Relaxed crystal structures

Ni4Cu3Si (I4/mmm), relaxed in r2SCAN:
{"group": "I4/mmm", "cell": {"a": 3.691, "c": 12.679}, "sites": [["Ni", "8g", 0, 0.5, 0.1196], ["Cu", "2a", 0, 0, 0], ["Cu", "4e", 0, 0, 0.2489], ["Si", "2b", 0, 0, 0.5]]}

Ni4Cu3Al (I4/mmm), relaxed in r2SCAN:
{"group": "I4/mmm", "cell": {"a": 3.634, "c": 13.392}, "sites": [["Ni", "8g", 0, 0.5, 0.1248], ["Cu", "2a", 0, 0, 0], ["Cu", "4e", 0, 0, 0.2497], ["Al", "2b", 0, 0, 0.5]]}

Ni4ZnGa3 (R3), relaxed in r2SCAN:
{"group": "R3", "cell": {"a": 6.469, "c": 8.059}, "sites": [["Ni", "3a", 0, 0, 0], ["Ni", "9b", 0.0232, 0.2611, 0.4677], ["Ga", "9b", 0.0995, 0.7085, 0.9039], ["Zn", "3a", 0, 0, 0.6964]]}

Ni4Ga3Ge (R3), relaxed in PBEsol:
{"group": "R3", "cell": {"a": 6.542, "c": 7.897}, "sites": [["Ni", "3a", 0, 0, 0], ["Ni", "9b", 0.0263, 0.2626, 0.4833], ["Ga", "9b", 0.1092, 0.7094, 0.9136], ["Ge", "3a", 0, 0, 0.7038]]}

YSc3Ni4 (P21/m), relaxed in r2SCAN:
{"group": "P2_1/m", "cell": {"a": 6.521, "b": 4.138, "c": 10.209, "beta": 91.72}, "sites": [["Y", "2e", 0.1831, 0.25, 0.0744], ["Sc", "2e", 0.1861, 0.25, 0.5646], ["Sc", "2e", 0.6761, 0.25, 0.1886], ["Sc", "2e", 0.6837, 0.25, 0.6741], ["Ni", "2e", 0.0278, 0.25, 0.327], ["Ni", "2e", 0.052, 0.25, 0.8021], ["Ni", "2e", 0.5314, 0.25, 0.4322], ["Ni", "2e", 0.528, 0.25, 0.9284]]}

VNi4Zn3 (P4/mmm), relaxed in r2SCAN:
{"group": "P4/mmm", "cell": {"a": 2.608, "c": 13.614}, "sites": [["V", "1a", 0, 0, 0], ["Ni", "2h", 0.5, 0.5, 0.1272], ["Ni", "2h", 0.5, 0.5, 0.3763], ["Zn", "1b", 0, 0, 0.5], ["Zn", "2g", 0, 0, 0.2535]]}

VNi4Zn3 (I4/mmm), relaxed in r2SCAN:
{"group": "I4/mmm", "cell": {"a": 5.59, "c": 6.056}, "sites": [["V", "2a", 0, 0, 0], ["Zn", "2b", 0, 0, 0.5], ["Zn", "4c", 0, 0.5, 0], ["Ni", "8f", 0.25, 0.25, 0.25]]}
